Relaxed structures: RaHN

In RaHN, one N atom in 8 was replaced by C, O or Si. All runs used one cell of 24 atoms, in which the atoms and the lattice relaxed.

RaHN (I4mm), relaxed in r2SCAN (VASP):
{"group": "I4mm", "cell": {"a": 4.193, "c": 6.557}, "sites": [["H", "2a", 0, 0, 0.4407], ["N", "2a", 0, 0, 0.599], ["Ra", "2a", 0, 0, 0.0006]]}

RaHN (I4mm), relaxed in PBEsol (VASP):
{"group": "I4mm", "cell": {"a": 4.135, "c": 6.491}, "sites": [["H", "2a", 0, 0, 0.4391], ["N", "2a", 0, 0, 0.6004], ["Ra", "2a", 0, 0, 0.0008]]}

RaHN (I4mm), relaxed in HSE06 (VASP):
{"group": "I4mm", "cell": {"a": 4.181, "c": 6.539}, "sites": [["H", "2a", 0, 0, 0.4412], ["N", "2a", 0, 0, 0.5993], ["Ra", "2a", 0, 0, 0.9998]]}

C substituting for N in RaHN (I4mm), 1 in 8, spin-polarized, relaxed in r2SCAN (VASP):
{"group": "I4mm", "cell": {"a": 8.404, "c": 13.219}, "sites": [["C", "2a", 0, 0, 0.2019], ["H", "2a", 0, 0, 0.2877], ["H", "2a", 0, 0, 0.7799], ["H", "4b", 0, 0.5, 0.2793], ["H", "8c", 0.246, 0.246, 0.0284], ["N", "2a", 0, 0, 0.7016], ["N", "4b", 0, 0.5, 0.2007], ["N", "8c", 0.25, 0.25, 0.9499], ["Ra", "2a", 0, 0, 0.4992], ["Ra", "2a", 0, 0, 0.9918], ["Ra", "4b", 0, 0.5, 0.0009], ["Ra", "8c", 0.248, 0.248, 0.7505]]}

C substituting for N in RaHN (I4mm), 1 in 8, spin-polarized, relaxed in HSE06 (VASP):
{"group": "I4mm", "cell": {"a": 8.38, "c": 13.182}, "sites": [["C", "2a", 0, 0, 0.2023], ["H", "2a", 0, 0, 0.2881], ["H", "2a", 0, 0, 0.7797], ["H", "4b", 0, 0.5, 0.2789], ["H", "8c", 0.2457, 0.2457, 0.0281], ["N", "2a", 0, 0, 0.7014], ["N", "4b", 0, 0.5, 0.2004], ["N", "8c", 0.2497, 0.2497, 0.9497], ["Ra", "2a", 0, 0, 0.4995], ["Ra", "2a", 0, 0, 0.9919], ["Ra", "4b", 0, 0.5, 0.0013], ["Ra", "8c", 0.2476, 0.2476, 0.7509]]}

O substituting for N in RaHN (I4mm), 1 in 8, relaxed in r2SCAN (VASP):
{"group": "I4mm", "cell": {"a": 8.376, "c": 13.4}, "sites": [["H", "2a", 0, 0, 0.2736], ["H", "2a", 0, 0, 0.7837], ["H", "4b", 0, 0.5, 0.2782], ["H", "8c", 0.247, 0.247, 0.0274], ["N", "2a", 0, 0, 0.7057], ["N", "4b", 0, 0.5, 0.2004], ["N", "8c", 0.248, 0.248, 0.9495], ["O", "2a", 0, 0, 0.2003], ["Ra", "2a", 0, 0, 0.5034], ["Ra", "2a", 0, 0, 0.9964], ["Ra", "4b", 0, 0.5, 0.0006], ["Ra", "8c", 0.2454, 0.2454, 0.7525]]}

O substituting for N in RaHN (I4mm), 1 in 8, relaxed in PBEsol (VASP):
{"group": "I4mm", "cell": {"a": 8.262, "c": 13.24}, "sites": [["H", "2a", 0, 0, 0.2755], ["H", "2a", 0, 0, 0.7845], ["H", "4b", 0, 0.5, 0.2789], ["H", "8c", 0.2478, 0.2478, 0.0283], ["N", "2a", 0, 0, 0.7047], ["N", "4b", 0, 0.5, 0.1994], ["N", "8c", 0.2479, 0.2479, 0.9488], ["O", "2a", 0, 0, 0.2004], ["Ra", "2a", 0, 0, 0.5029], ["Ra", "2a", 0, 0, 0.9975], ["Ra", "4b", 0, 0.5, 0.0001], ["Ra", "8c", 0.2453, 0.2453, 0.752]]}

O substituting for N in RaHN (I4mm), 1 in 8, relaxed in HSE06 (VASP):
{"group": "I4mm", "cell": {"a": 8.365, "c": 13.331}, "sites": [["H", "2a", 0, 0, 0.2701], ["H", "2a", 0, 0, 0.7841], ["H", "4b", 0, 0.5, 0.2783], ["H", "8c", 0.2467, 0.2467, 0.0276], ["N", "2a", 0, 0, 0.7061], ["N", "4b", 0, 0.5, 0.2005], ["N", "8c", 0.2476, 0.2476, 0.9497], ["O", "2a", 0, 0, 0.197], ["Ra", "2a", 0, 0, 0.5037], ["Ra", "2a", 0, 0, 0.9955], ["Ra", "4b", 0, 0.5, 0.0013], ["Ra", "8c", 0.2451, 0.2451, 0.7533]]}
